Relaxed structures: P-4m2 AlInP2(112) [zincblende (110)] on Fm-3m Li2S(110)

1 cell of AlInP2(112) on 2 of Li2S(110), with [1-10] along [001]; the film is strained by +0.1% and −0.2% in the plane and +0.1% along its normal. The learned potential PET-MAD placed the film on the substrate, for up to three pairs of terminations. DFT then relaxed up to 6 Å on each side of the interface, with the rest of the substrate held and the rest of the film rigid, and the same atoms of each slab alone.

The interface (9 Al, 9 In, 36 Li, 18 P and 18 S atoms), relaxed in r2SCAN+rVV10:
90
Lattice="0 5.6598 0 -8.0042 0 0 0 0 48" pbc="T T F"
S -8 0 6.846
S -3.998 0 6.846
Li -6.001 1.264 6.917
Li -1.999 1.264 6.917
Li -6.001 4.395 6.911
Li -1.998 4.395 6.911
Li -4.002 1.399 8.818
Li 0 1.399 8.818
S -6.002 2.831 8.776
S -2 2.831 8.776
Li -4.002 4.262 8.819
Li 0 4.262 8.819
S -8.003 0 10.824
S -4.001 0 10.824
Li -6.003 1.413 10.807
Li -2.001 1.413 10.807
Li -6.001 4.248 10.806
Li -1.999 4.248 10.806
Li -4.002 1.415 12.798
Li 0 1.415 12.798
S -6.003 2.83 12.798
S -2.001 2.83 12.798
Li -4.002 4.245 12.798
Li 0 4.245 12.798
S -4.002 0 14.799
S 0 0 14.799
Li -6.003 1.415 14.799
Li -2.001 1.415 14.799
Li -6.003 4.245 14.799
Li -2.001 4.245 14.799
Li -4.002 1.415 16.8
Li 0 1.415 16.8
S -6.003 2.83 16.8
S -2.001 2.83 16.8
Li -4.002 4.245 16.8
Li 0 4.245 16.8
S -0.002 0.001 18.782
Li -6.001 1.412 18.793
Li -2.006 1.411 18.794
Li -6.003 4.245 18.791
Li -2.005 4.245 18.791
S -4.004 5.659 18.807
Li -4.005 1.425 20.815
Li -0.004 1.446 20.773
S -6.002 2.822 20.771
S -2.009 2.821 20.774
Li -4 4.213 20.782
Li -0.01 4.235 20.754
Li -6.031 4.336 22.635
S -0.016 0.049 22.71
Li -1.984 4.288 22.672
S -3.994 5.649 22.833
Li -6.019 1.509 22.966
Li -1.998 1.48 22.952
P -2.128 3.089 24.845
P -5.905 3.202 24.786
Al -3.988 4.554 24.934
In -0.039 4.498 25.05
P -3.916 0.407 26.763
Al -2.033 1.846 26.848
In -6.008 1.812 26.877
P -0.123 0.435 26.976
P -1.939 3.24 28.781
In -4.029 4.66 28.873
Al -0.031 4.659 28.881
P -6.122 3.241 28.961
P -7.942 0.407 30.794
Al -6.037 1.833 30.879
In -2.027 1.829 30.886
P -4.126 0.418 30.971
P -5.952 3.236 32.801
Al -4.047 4.663 32.886
In -0.037 4.659 32.894
P -2.136 3.248 32.978
P -3.962 0.407 34.808
In -6.051 1.829 34.901
Al -2.057 1.833 34.893
P -0.146 0.418 34.986
P -1.964 3.201 36.84
In -4.048 4.635 36.873
Al -0.065 4.647 36.875
P -6.153 3.227 37.013
P -7.982 0.424 38.79
P -4.161 0.396 38.987
Al -6.062 1.819 38.967
In -2.077 1.831 39.015
Al -4.106 4.239 40.462
In -0.04 4.273 40.503
P -5.974 2.986 41.027
P -2.175 3.183 41.192

The strained slab of P-4m2 AlInP2(112) [zincblende (110)] alone (9 Al, 9 In and 18 P atoms), relaxed in r2SCAN+rVV10:
36
Lattice="0 5.6598 0 -8.0042 0 0 0 0 30.24" pbc="T T F"
P -5.914 3.184 6.806
P -2.14 2.979 6.966
In -0.059 4.266 7.472
Al -3.994 4.245 7.558
P -3.935 0.406 9.025
In -6.029 1.832 8.977
Al -2.029 1.83 9.036
P -0.119 0.417 9.204
P -1.942 3.224 11.002
In -4.048 4.634 11.135
Al -0.027 4.645 11.123
P -6.134 3.199 11.157
P -7.949 0.403 13.023
Al -6.045 1.83 13.108
In -2.034 1.826 13.116
P -4.134 0.415 13.201
P -5.96 3.233 15.03
Al -4.055 4.66 15.115
In -0.044 4.656 15.123
P -2.144 3.245 15.208
P -3.97 0.403 17.037
In -6.059 1.826 17.13
Al -2.065 1.83 17.122
P -0.154 0.415 17.215
P -1.972 3.198 19.069
In -4.056 4.632 19.103
Al -0.073 4.644 19.104
P -6.16 3.224 19.242
P -7.99 0.421 21.019
P -4.169 0.393 21.216
Al -6.07 1.816 21.196
In -2.085 1.828 21.244
Al -4.114 4.235 22.692
In -0.047 4.269 22.733
P -5.981 2.982 23.256
P -2.183 3.179 23.422
